Relaxed crystal structures

BiScSe (P4/nmm), relaxed in r2SCAN+rVV10:
{"group": "P4/nmm", "origin": 2, "cell": {"a": 3.868, "c": 10.109}, "sites": [["Bi", "2c", 0.25, 0.25, 0.07], ["Sc", "2c", 0.25, 0.25, 0.3774], ["Se", "2c", 0.25, 0.25, 0.6441]]}

HfSiSe (I4/mmm), relaxed in r2SCAN+rVV10:
{"group": "I4/mmm", "cell": {"a": 3.508, "c": 18.728}, "sites": [["Si", "4c", 0, 0.5, 0], ["Hf", "4e", 0, 0, 0.1148], ["Se", "4e", 0, 0, 0.3233]]}

HfGeSe (I4/mmm), relaxed in r2SCAN+rVV10:
{"group": "I4/mmm", "cell": {"a": 3.709, "c": 16.288}, "sites": [["Ge", "4c", 0, 0.5, 0], ["Hf", "4e", 0, 0, 0.131], ["Se", "4e", 0, 0, 0.3088]]}

ZrSiSe (I4/mmm), relaxed in r2SCAN+rVV10:
{"group": "I4/mmm", "cell": {"a": 3.611, "c": 34.04}, "sites": [["Si", "4c", 0, 0.5, 0], ["Si", "4d", 0, 0.5, 0.25], ["Zr", "4e", 0, 0, 0.0641], ["Zr", "4e", 0, 0, 0.3131], ["Se", "4e", 0, 0, 0.4057], ["Se", "4e", 0, 0, 0.1565]]}

ScSiSe (P4/nmm), relaxed in r2SCAN+rVV10:
{"group": "P4/nmm", "origin": 2, "cell": {"a": 3.595, "c": 8.637}, "sites": [["Si", "2a", 0.75, 0.25, 0], ["Sc", "2c", 0.25, 0.25, 0.272], ["Se", "2c", 0.25, 0.25, 0.6254]]}

HfSiSe (I4/mmm), relaxed in r2SCAN+rVV10:
{"group": "I4/mmm", "cell": {"a": 3.526, "c": 36.134}, "sites": [["Si", "4c", 0, 0.5, 0], ["Si", "4d", 0, 0.5, 0.25], ["Hf", "4e", 0, 0, 0.0598], ["Hf", "4e", 0, 0, 0.3087], ["Se", "4e", 0, 0, 0.4093], ["Se", "4e", 0, 0, 0.1602]]}

ZrSiSe (Pnma), relaxed in r2SCAN+rVV10:
{"group": "Pnma", "cell": {"a": 6.924, "b": 3.648, "c": 8.91}, "sites": [["Zr", "4c", 0.2303, 0.25, 0.3365], ["Se", "4c", 0.0803, 0.25, 0.6433], ["Si", "4c", 0.0974, 0.25, 0.0372]]}
